Relaxed structures from a DFT study of MeSH adsorbed on hydroxylated α-Al2O3(0001), with 15.3 bridging OH per nm²

They can include metastable forms and reference structures, such as a clean host or a free molecule. Learned potentials proposed many of the starting structures, and made any amorphous part.

The free adsorbate (CH4S), relaxed in r2SCAN+rVV10:
6
CH4S
C -0.495 -0.005 -0.013
S 1.17 -0.624 -0.38
H -0.653 0.982 -0.439
H -1.185 -0.703 -0.482
H -0.685 0.008 1.058
H 1.849 0.342 0.256

A slab (Al49CH25O84S), relaxed in r2SCAN+rVV10 with the first 35 atoms held:
160
Lattice="12.5758 0 0 -6.2879 10.891 0 0 0 28" pbc="T T F"
Al 0.001 0 5
Al 8.085 1.556 5
Al 3.594 3.112 5
Al -0.897 4.668 5
Al 7.187 6.224 5
Al 2.696 7.78 5
Al -1.796 9.335 5
O 11.002 0.59 5.137
O 1.299 1.069 5.137
O 3.871 1.453 5.137
O 6.511 2.146 5.137
O 9.383 2.625 5.137
O -0.621 3.009 5.137
O 2.019 3.702 5.137
O 4.892 4.181 5.137
O 7.464 4.565 5.137
O -2.472 5.258 5.137
O 0.401 5.737 5.137
O 2.972 6.121 5.137
O 5.612 6.814 5.137
O -4.091 7.293 5.137
O -1.519 7.677 5.137
O 1.121 8.369 5.137
O 3.994 8.848 5.137
O 6.565 9.233 5.137
O -3.37 9.925 5.137
O -0.498 10.404 5.137
O 2.074 10.789 5.137
Al 5.391 1.038 6.002
Al 0.899 2.594 6.002
Al 8.984 4.149 6.002
Al 4.492 5.705 6.002
Al 0.001 7.261 6.002
Al -4.49 8.817 6.002
Al 3.594 10.373 6.002
Al 2.696 0.519 6.281
Al 10.78 2.075 6.281
Al 6.289 3.631 6.281
Al 1.797 5.187 6.281
Al -2.694 6.743 6.281
Al 5.39 8.298 6.282
Al 0.899 9.854 6.281
O 4.276 0.066 7.281
O 6.789 0.559 7.278
O 9.598 0.933 7.279
O -0.216 1.621 7.281
O 2.298 2.115 7.279
O 5.107 2.489 7.278
O 7.869 3.177 7.28
O 10.382 3.671 7.277
O 0.615 4.044 7.279
O 3.376 4.733 7.281
O 5.89 5.227 7.278
O 8.699 5.601 7.278
O -1.115 6.289 7.279
O 1.399 6.782 7.278
O 4.207 7.156 7.281
O 6.97 7.845 7.281
O -3.093 8.339 7.278
O -0.283 8.712 7.279
O 2.479 9.401 7.281
O 4.992 9.894 7.279
O -4.775 10.269 7.279
Al 3.595 3.111 8.147
Al 8.087 1.554 8.151
Al -0.897 4.667 8.151
Al 7.187 6.222 8.151
Al 2.695 7.778 8.153
Al -1.795 9.333 8.151
Al -6.287 10.89 8.151
Al 5.39 1.037 8.61
Al 0.895 2.596 8.611
Al 8.98 4.15 8.611
Al 4.487 5.707 8.612
Al -0.002 7.262 8.612
Al -4.494 8.818 8.612
Al 3.591 10.372 8.613
O 8.361 0.12 9.464
O 11.186 0.478 9.469
O 1.113 0.967 9.468
O 3.87 1.676 9.461
O 6.695 2.033 9.467
O 9.197 2.52 9.465
O -0.623 3.231 9.464
O 2.202 3.589 9.474
O 4.707 4.074 9.463
O 7.462 4.789 9.463
O -2.289 5.145 9.465
O 0.212 5.63 9.462
O 2.968 6.342 9.468
O 5.795 6.701 9.469
O 8.298 7.188 9.466
O -1.522 7.901 9.462
O 1.306 8.259 9.466
O 3.808 8.743 9.469
O 6.564 9.457 9.465
O -3.187 9.814 9.468
O -0.684 10.3 9.466
Al 2.696 0.518 10.383
Al 10.778 2.074 10.387
Al 6.294 3.63 10.386
Al 1.79 5.185 10.394
Al -2.694 6.741 10.386
Al 5.391 8.298 10.39
Al 0.9 9.851 10.388
Al 12.554 0.021 10.723
Al 8.063 1.575 10.722
Al 3.581 3.126 10.711
Al -0.921 4.688 10.721
Al 7.164 6.245 10.723
Al 2.674 7.797 10.727
Al -1.819 9.354 10.723
O 6.938 0.443 11.609
H 4.829 0.596 11.644
O 9.605 1.1 11.569
O -0.418 1.548 11.627
O 2.461 2.004 11.62
H 0.328 2.172 11.622
O 5.118 2.653 11.565
O 7.663 3.097 11.627
O -2.049 3.557 11.607
H 8.416 3.712 11.649
O 0.616 4.222 11.58
O 3.19 4.654 11.618
O 6.038 5.111 11.608
H 3.936 5.279 11.637
O 8.705 5.767 11.566
O -1.325 6.211 11.622
O 1.534 6.67 11.593
H -0.571 6.825 11.643
O 4.216 7.321 11.569
O 6.764 7.766 11.628
O -2.946 8.224 11.609
O -0.279 8.88 11.568
O 2.271 9.319 11.63
O 5.143 9.781 11.612
O -4.766 10.441 11.569
O -2.218 10.879 11.627
H 7.519 8.377 11.651
H 3.024 9.933 11.655
H 7.328 0.159 12.439
H 2.889 1.685 12.419
H -1.66 3.287 12.443
H 6.425 4.83 12.44
H -2.554 7.938 12.437
H 5.534 9.493 12.44
H 9.767 1.363 12.475
H 5.294 2.9 12.472
H 0.737 4.514 12.492
H 8.878 6.015 12.473
H 1.8 6.431 12.483
H 4.38 7.565 12.479
H -0.112 9.131 12.476
H -4.599 10.697 12.476
H 2.651 4.296 13.461
H 0.816 2.438 13.79
S 1.975 4.403 14.639
C 1.328 2.706 14.713
H 2.128 1.996 14.918
H 0.621 2.678 15.54

A slab (Al49CH25O84S), relaxed in r2SCAN+rVV10 with the first 35 atoms held:
160
Lattice="12.5758 0 0 -6.2879 10.891 0 0 0 28" pbc="T T F"
Al 0.001 0 5
Al 8.085 1.556 5
Al 3.594 3.112 5
Al -0.897 4.668 5
Al 7.187 6.224 5
Al 2.696 7.78 5
Al -1.796 9.335 5
O 11.002 0.59 5.137
O 1.299 1.069 5.137
O 3.871 1.453 5.137
O 6.511 2.146 5.137
O 9.383 2.625 5.137
O -0.621 3.009 5.137
O 2.019 3.702 5.137
O 4.892 4.181 5.137
O 7.464 4.565 5.137
O -2.472 5.258 5.137
O 0.401 5.737 5.137
O 2.972 6.121 5.137
O 5.612 6.814 5.137
O -4.091 7.293 5.137
O -1.519 7.677 5.137
O 1.121 8.369 5.137
O 3.994 8.848 5.137
O 6.565 9.233 5.137
O -3.37 9.925 5.137
O -0.498 10.404 5.137
O 2.074 10.789 5.137
Al 5.391 1.038 6.002
Al 0.899 2.594 6.002
Al 8.984 4.149 6.002
Al 4.492 5.705 6.002
Al 0.001 7.261 6.002
Al -4.49 8.817 6.002
Al 3.594 10.373 6.002
Al 2.696 0.519 6.28
Al 10.78 2.075 6.281
Al 6.289 3.631 6.281
Al 1.797 5.187 6.281
Al -2.694 6.742 6.281
Al 5.39 8.298 6.281
Al 0.899 9.854 6.281
O 4.276 0.066 7.281
O 6.789 0.559 7.278
O 9.598 0.933 7.279
O -0.216 1.621 7.28
O 2.298 2.115 7.278
O 5.107 2.489 7.279
O 7.868 3.177 7.281
O 10.381 3.671 7.277
O 0.615 4.044 7.279
O 3.376 4.733 7.281
O 5.89 5.227 7.278
O 8.699 5.601 7.278
O -1.115 6.289 7.28
O 1.399 6.782 7.279
O 4.207 7.156 7.28
O 6.97 7.845 7.281
O -3.092 8.339 7.278
O -0.283 8.712 7.279
O 2.479 9.401 7.281
O 4.992 9.894 7.279
O -4.775 10.269 7.279
Al 3.595 3.111 8.15
Al 8.086 1.555 8.151
Al -0.898 4.666 8.151
Al 7.187 6.222 8.151
Al 2.695 7.778 8.153
Al -1.794 9.333 8.15
Al -6.287 10.89 8.15
Al 5.389 1.038 8.611
Al 0.895 2.596 8.61
Al 8.98 4.151 8.611
Al 4.488 5.707 8.613
Al -0.002 7.26 8.612
Al -4.494 8.817 8.611
Al 3.591 10.373 8.612
O 8.361 0.121 9.465
O 11.186 0.478 9.469
O 1.114 0.967 9.467
O 3.87 1.677 9.463
O 6.695 2.034 9.468
O 9.195 2.521 9.466
O -0.628 3.229 9.458
O 2.204 3.588 9.472
O 4.706 4.076 9.466
O 7.461 4.789 9.463
O -2.29 5.146 9.465
O 0.213 5.629 9.464
O 2.969 6.343 9.467
O 5.795 6.702 9.469
O 8.298 7.188 9.466
O -1.521 7.901 9.462
O 1.305 8.258 9.467
O 3.808 8.744 9.468
O 6.564 9.457 9.464
O -3.186 9.813 9.467
O -0.684 10.3 9.466
Al 2.698 0.517 10.38
Al 10.777 2.074 10.386
Al 6.292 3.63 10.385
Al 1.793 5.186 10.396
Al -2.693 6.741 10.386
Al 5.391 8.298 10.389
Al 0.9 9.852 10.388
Al 12.556 0.02 10.721
Al 8.063 1.575 10.722
Al 3.575 3.133 10.718
Al -0.921 4.688 10.721
Al 7.164 6.245 10.723
Al 2.673 7.798 10.726
Al -1.818 9.353 10.722
O 6.938 0.444 11.611
H 4.834 0.593 11.642
O 9.605 1.101 11.571
O -0.411 1.552 11.621
O 2.464 1.996 11.627
H 0.327 2.185 11.582
O 5.115 2.655 11.568
O 7.662 3.098 11.627
O -2.047 3.556 11.607
H 8.416 3.712 11.648
O 0.621 4.211 11.553
O 3.177 4.656 11.627
O 6.041 5.111 11.611
H 3.926 5.276 11.645
O 8.705 5.767 11.566
O -1.324 6.21 11.623
O 1.539 6.67 11.602
H -0.566 6.818 11.649
O 4.216 7.324 11.57
O 6.764 7.767 11.628
O -2.944 8.224 11.61
H 7.519 8.379 11.649
O -0.277 8.88 11.567
O 2.272 9.321 11.63
O 5.145 9.784 11.613
O -4.764 10.438 11.565
O -2.215 10.878 11.627
H 3.025 9.936 11.652
H 7.331 0.158 12.438
H 2.92 1.665 12.406
H 6.442 4.825 12.435
H -2.55 7.935 12.436
H 5.537 9.497 12.441
H 9.765 1.37 12.475
H 5.295 2.909 12.472
H -1.666 3.301 12.451
H 0.745 4.351 12.496
H 8.879 6.016 12.473
H 1.875 6.386 12.455
H 4.38 7.579 12.477
H -0.109 9.129 12.475
H -4.592 10.68 12.474
H 0.762 2.243 13.652
H 2.954 3.743 13.742
S 0.847 3.052 14.725
C 2.647 3.301 14.69
H 3.171 2.364 14.878
H 2.873 3.99 15.503

A slab (Al49CH25O84S), relaxed in r2SCAN+rVV10 with the first 35 atoms held:
160
Lattice="12.5758 0 0 -6.2879 10.891 0 0 0 28" pbc="T T F"
Al 0.001 0 5
Al 8.085 1.556 5
Al 3.594 3.112 5
Al -0.897 4.668 5
Al 7.187 6.224 5
Al 2.696 7.78 5
Al -1.796 9.335 5
O 11.002 0.59 5.137
O 1.299 1.069 5.137
O 3.871 1.453 5.137
O 6.511 2.146 5.137
O 9.383 2.625 5.137
O -0.621 3.009 5.137
O 2.019 3.702 5.137
O 4.892 4.181 5.137
O 7.464 4.565 5.137
O -2.472 5.258 5.137
O 0.401 5.737 5.137
O 2.972 6.121 5.137
O 5.612 6.814 5.137
O -4.091 7.293 5.137
O -1.519 7.677 5.137
O 1.121 8.369 5.137
O 3.994 8.848 5.137
O 6.565 9.233 5.137
O -3.37 9.925 5.137
O -0.498 10.404 5.137
O 2.074 10.789 5.137
Al 5.391 1.038 6.002
Al 0.899 2.594 6.002
Al 8.984 4.149 6.002
Al 4.492 5.705 6.002
Al 0.001 7.261 6.002
Al -4.49 8.817 6.002
Al 3.594 10.373 6.002
Al 2.696 0.52 6.281
Al 10.78 2.075 6.281
Al 6.289 3.631 6.281
Al 1.797 5.187 6.281
Al -2.694 6.742 6.281
Al 5.39 8.298 6.281
Al 0.899 9.854 6.281
O 4.274 0.065 7.281
O 6.788 0.559 7.277
O 9.598 0.933 7.279
O -0.216 1.622 7.28
O 2.297 2.115 7.278
O 5.106 2.489 7.278
O 7.869 3.177 7.28
O 10.382 3.671 7.278
O 0.615 4.045 7.279
O 3.377 4.733 7.281
O 5.891 5.227 7.279
O 8.7 5.601 7.279
O -1.114 6.288 7.281
O 1.399 6.782 7.279
O 4.208 7.156 7.279
O 6.97 7.845 7.282
O -3.092 8.339 7.279
O -0.283 8.711 7.278
O 2.479 9.4 7.28
O 4.993 9.894 7.278
O -4.774 10.268 7.28
Al 0.001 0 8.149
Al -1.794 9.334 8.149
Al 8.085 1.554 8.151
Al 3.595 3.11 8.152
Al -0.897 4.666 8.151
Al 7.187 6.222 8.152
Al 2.697 7.778 8.152
Al 5.388 1.038 8.612
Al 0.896 2.596 8.611
Al 8.98 4.149 8.611
Al 4.489 5.706 8.613
Al -0.001 7.261 8.611
Al -4.494 8.817 8.611
Al 3.588 10.373 8.612
O 8.358 0.121 9.463
O 11.186 0.478 9.466
O 1.113 0.967 9.467
O 3.867 1.676 9.463
O 6.696 2.036 9.463
O 9.197 2.52 9.466
O -0.623 3.232 9.464
O 2.203 3.589 9.47
O 4.705 4.075 9.466
O 7.462 4.789 9.464
O -2.288 5.145 9.468
O 0.214 5.631 9.467
O 2.97 6.345 9.464
O 5.796 6.702 9.469
O 8.298 7.188 9.466
O -1.521 7.898 9.462
O 1.303 8.258 9.469
O 3.808 8.744 9.465
O 6.566 9.457 9.467
O -3.192 9.811 9.476
O -0.687 10.296 9.461
Al 2.696 0.519 10.387
Al 10.779 2.074 10.387
Al 6.29 3.628 10.388
Al 1.799 5.186 10.388
Al -2.695 6.739 10.38
Al 5.39 8.296 10.389
Al 0.898 9.852 10.396
Al 12.552 0.019 10.716
Al 8.063 1.574 10.722
Al 3.573 3.135 10.724
Al -0.919 4.688 10.723
Al 7.164 6.243 10.724
Al 2.671 7.803 10.723
Al -1.814 9.351 10.717
O 6.924 0.451 11.587
H 4.834 0.601 11.621
O 9.605 1.098 11.565
O -0.421 1.541 11.628
O 2.457 1.998 11.622
H 0.326 2.163 11.645
O 5.114 2.654 11.562
O 7.662 3.095 11.629
O -2.044 3.555 11.61
O 0.622 4.208 11.568
O 3.169 4.655 11.628
O 6.038 5.111 11.607
O 8.707 5.768 11.567
O -1.319 6.211 11.628
O 1.545 6.667 11.606
H -0.562 6.823 11.649
O 4.213 7.324 11.569
O 6.763 7.764 11.633
O -2.933 8.218 11.619
O -0.281 8.887 11.58
O 2.27 9.322 11.626
O 5.143 9.779 11.61
O -4.775 10.45 11.595
O -2.212 10.88 11.619
H 8.415 3.71 11.652
H 3.922 5.269 11.653
H 7.516 8.378 11.665
H 3.016 9.944 11.654
H 2.886 1.72 12.436
H -1.651 3.268 12.437
H 6.42 4.822 12.439
H 1.93 6.392 12.441
H -2.487 7.888 12.404
H 5.546 9.492 12.433
H 7.216 0.188 12.462
H 9.768 1.343 12.474
H 5.295 2.855 12.479
H 0.795 4.463 12.473
H 8.869 6.034 12.471
H 4.375 7.59 12.474
H -0.145 9.18 12.486
H -4.69 10.845 12.463
H -2.985 9.747 13.638
S -1.039 10.707 14.528
C -2.55 9.708 14.635
H -2.319 8.675 14.89
H -3.242 10.126 15.363
H -0.607 10.482 15.781
